Relaxed structures: C2/c GdNbO4(010) on C2/c Nb2O5(111)

2 cells of GdNbO4(010) on 1 of Nb2O5(111), with [100] along [1-10]; the film is strained by −3.1% and −4.0% in the plane and +2.9% along its normal. The learned potential PET-MAD placed the film on the substrate, for up to three pairs of terminations. DFT then relaxed up to 6 Å on each side of the interface, with the rest of the substrate held and the rest of the film rigid, and the same atoms of each slab alone.

The interface (16 Gd, 40 Nb and 124 O atoms), relaxed in r2SCAN+rVV10:
180
Lattice="6.8332 0 0 -0.3883 7.3682 0 0 0 56" pbc="T T F"
O -0.254 6.371 6.985
O 2.692 7.025 7.127
O 6.514 2.395 7.428
O 1.671 4.183 7.559
O 4.66 4.442 7.735
Nb -0.199 4.576 7.795
Nb 6.727 0.646 7.975
O 3.405 2.09 8.419
Nb 3.178 3.858 8.721
Nb 3.293 0.105 8.765
O 5.26 0.157 8.931
O 1.313 0.682 9.165
O -0.064 5.028 9.485
O 2.535 5.734 9.67
O 1.753 3.264 10.322
O 4.32 3.903 10.458
O 3.353 1.001 10.948
Nb 1.397 1.613 11.239
O 6.299 1.596 11.186
Nb 1.265 5.206 11.236
O 0.848 6.925 11.546
O 4.806 6.37 11.757
Nb 4.864 0.742 12.121
O -0.214 4.363 12.127
Nb 4.718 4.37 12.156
O 2.693 5.004 12.491
O 1.722 2.103 12.918
O 4.289 2.685 13.046
O 3.504 0.209 13.666
O 6.071 0.791 13.794
O 4.711 5.258 14.221
O 0.795 5.88 14.512
Nb 2.707 5.877 14.521
Nb 2.931 2.139 14.578
O 2.591 3.87 14.946
O 6.547 3.267 15.071
Nb 6.207 4.998 15.439
O 1.51 1.257 15.505
Nb 6.431 1.26 15.496
O 4.427 1.879 15.797
O 3.067 6.347 16.224
O 5.634 6.928 16.351
O 4.849 4.453 16.972
O 0.583 5.034 17.099
O 6.445 2.133 17.526
O 2.529 2.755 17.818
Nb 4.441 2.752 17.827
Nb 4.277 6.382 17.884
O 4.325 0.746 18.251
O 1.448 0.142 18.377
Nb 1.108 1.874 18.745
Nb 0.943 5.504 18.802
O 2.856 5.501 18.811
O 5.773 6.123 19.102
O 4.801 3.222 19.529
O 0.535 3.803 19.657
O 6.583 1.328 20.277
O 2.317 1.909 20.405
O 0.957 6.376 20.832
O 3.886 7.018 21.076
Nb 6.007 3.26 21.2
Nb 5.816 7.013 21.17
O 2.774 4.384 21.639
O 5.688 4.993 21.579
Nb 2.483 6.133 22.002
Nb 2.651 2.428 22.09
O 4.564 2.405 22.13
O 0.647 2.98 22.448
O 6.607 0.177 22.835
O 2.302 0.698 22.984
O 3.784 6.14 23.534
O 1.17 5.571 23.59
O 2.623 3.258 24.185
O 5.575 3.807 24.489
Nb 0.682 3.967 24.51
Nb 1.081 0.22 24.55
O 4.524 1.317 25.138
O 0.575 1.9 25.17
O 6.104 6.545 25.227
Nb 4.192 6.637 25.217
Nb 4.101 3.083 25.425
O 2.183 7.134 25.623
O 3.688 5.054 26.136
O 0.796 4.399 26.248
O 2.577 2.61 26.955
O 5.009 2.982 27.289
O 4.58 7.121 27.356
O 0.894 0.201 27.487
Gd 0.344 2.534 27.608
Gd 2.5 6.545 27.937
Nb 3.515 2.891 28.544
Nb 5.999 6.782 28.524
O 6.429 5.01 29.043
O 3.045 4.676 29.135
O 3.34 1.142 29.239
O 6.479 1.124 29.445
O 1.496 2.804 29.679
O 4.916 3.117 30.043
O 4.518 6.557 30.015
O 1.263 6.753 29.986
Nb 1.47 1.119 30.713
Nb 4.702 4.844 30.792
Gd 1.272 4.738 30.972
Gd 4.905 1.142 31.145
O 2.815 1.537 31.92
O 3.3 4.534 31.941
O 6.111 5.151 31.933
O 0.159 0.864 32
O 5.119 2.677 32.907
O 1.066 3.312 32.908
O 1.508 6.362 32.907
O 4.289 6.996 32.908
Gd 3.093 2.994 33.79
Gd 6.316 6.678 33.79
Nb 6.509 2.994 34.083
Nb 2.898 6.678 34.083
O 3.104 1.027 34.904
O 6.692 1.277 34.902
O 6.327 4.711 34.904
O 3.081 4.961 34.902
O 4.717 2.87 35.626
O 1.469 3.118 35.629
O 1.106 6.554 35.626
O 4.691 6.802 35.629
Nb 4.896 1.152 36.446
Nb 1.286 4.836 36.446
Gd 1.481 1.152 36.742
Gd 4.703 4.836 36.742
O 3.507 0.836 37.624
O 6.287 1.468 37.622
O -0.104 4.52 37.624
O 2.677 5.153 37.622
O 1.702 2.677 38.575
O 4.483 3.312 38.576
O 4.925 6.362 38.575
O 0.872 6.996 38.576
Gd 6.51 2.994 39.458
Gd 2.899 6.678 39.458
Nb 3.092 2.994 39.752
Nb 6.315 6.678 39.752
O 6.521 1.027 40.572
O 3.275 1.277 40.57
O 2.91 4.711 40.572
O 6.498 4.961 40.57
O 1.3 2.87 41.294
O 4.886 3.118 41.297
O 4.522 6.554 41.294
O 1.275 6.802 41.297
Nb 1.48 1.152 42.114
Nb 4.702 4.836 42.114
Gd 4.898 1.152 42.41
Gd 1.287 4.836 42.41
O 0.091 0.836 43.292
O 2.871 1.468 43.29
O 3.313 4.52 43.292
O 6.093 5.153 43.29
O 5.12 2.666 44.221
O 1.062 3.323 44.221
O 1.509 6.35 44.221
O 4.285 7.007 44.221
Gd 3.092 2.995 45.087
Gd 6.314 6.679 45.087
Nb 6.507 2.996 45.385
Nb 2.896 6.68 45.385
O 3.079 1.037 46.176
O 6.712 1.27 46.173
O 6.301 4.721 46.176
O 3.101 4.954 46.173
O 4.761 2.867 46.966
O 1.416 3.124 46.969
O 1.151 6.551 46.966
O 4.638 6.808 46.969
Nb 4.89 1.153 47.82
Nb 1.279 4.838 47.82
Gd 1.474 1.153 47.918
Gd 4.697 4.838 47.918
O 3.436 1.121 48.923
O 6.346 1.185 48.922
O -0.175 4.805 48.923
O 2.735 4.869 48.922

The strained slab of C2/c GdNbO4(010) alone (16 Gd, 16 Nb and 64 O atoms), relaxed in r2SCAN+rVV10:
96
Lattice="6.8332 0 0 -0.3883 7.3682 0 0 0 35.84" pbc="T T F"
O 1.627 3.057 7.026
O 4.473 3.145 7.026
O 4.849 6.74 7.026
O 0.862 6.829 7.026
Gd 6.466 3.1 7.993
Gd 2.855 6.784 7.993
Nb 3.05 3.1 8.159
Nb 6.272 6.784 8.159
O 6.523 1.137 9.008
O 3.187 1.379 9.008
O 2.913 4.822 9.008
O 6.41 5.063 9.008
O 1.241 2.978 9.783
O 4.859 3.221 9.782
O 4.464 6.662 9.783
O 1.248 6.905 9.782
Nb 1.439 1.258 10.58
Nb 4.662 4.942 10.58
Gd 4.856 1.258 10.889
Gd 1.245 4.942 10.889
O 0.066 0.94 11.768
O 2.813 1.576 11.768
O 3.289 4.624 11.768
O 6.035 5.26 11.768
O 5.077 2.783 12.728
O 1.024 3.418 12.729
O 1.467 6.467 12.728
O 4.247 7.102 12.729
Gd 3.052 3.099 13.611
Gd 6.274 6.784 13.611
Nb 6.467 3.1 13.905
Nb 2.857 6.784 13.905
O 3.062 1.132 14.725
O 6.65 1.383 14.723
O 6.285 4.816 14.725
O 3.039 5.067 14.723
O 4.675 2.976 15.447
O 1.427 3.224 15.45
O 1.064 6.66 15.447
O 4.65 6.908 15.45
Nb 4.855 1.258 16.267
Nb 1.244 4.942 16.267
Gd 1.439 1.258 16.563
Gd 4.662 4.942 16.563
O 3.466 0.942 17.445
O 6.246 1.574 17.443
O -0.145 4.626 17.445
O 2.635 5.258 17.443
O 1.661 2.783 18.396
O 4.441 3.418 18.397
O 4.883 6.467 18.396
O 0.83 7.102 18.397
Gd 6.468 3.099 19.279
Gd 2.858 6.784 19.279
Nb 3.051 3.1 19.573
Nb 6.273 6.784 19.573
O 6.479 1.132 20.393
O 3.233 1.383 20.391
O 2.868 4.816 20.393
O 6.456 5.067 20.391
O 1.258 2.976 21.115
O 4.844 3.224 21.118
O 4.481 6.66 21.115
O 1.233 6.908 21.118
Nb 1.438 1.258 21.935
Nb 4.66 4.942 21.935
Gd 4.856 1.258 22.231
Gd 1.245 4.942 22.231
O 0.049 0.942 23.113
O 2.829 1.574 23.111
O 3.271 4.626 23.113
O 6.052 5.258 23.111
O 5.078 2.772 24.042
O 1.02 3.429 24.042
O 1.467 6.456 24.042
O 4.243 7.113 24.042
Gd 3.05 3.1 24.908
Gd 6.273 6.785 24.908
Nb 6.465 3.101 25.206
Nb 2.854 6.785 25.206
O 3.037 1.143 25.997
O 6.67 1.375 25.994
O 6.259 4.827 25.997
O 3.059 5.059 25.994
O 4.72 2.973 26.788
O 1.374 3.229 26.79
O 1.109 6.657 26.788
O 4.597 6.913 26.79
Nb 4.849 1.259 27.641
Nb 1.238 4.943 27.641
Gd 1.433 1.259 27.739
Gd 4.655 4.943 27.739
O 3.394 1.226 28.744
O 6.304 1.29 28.743
O -0.216 4.911 28.744
O 2.693 4.975 28.743
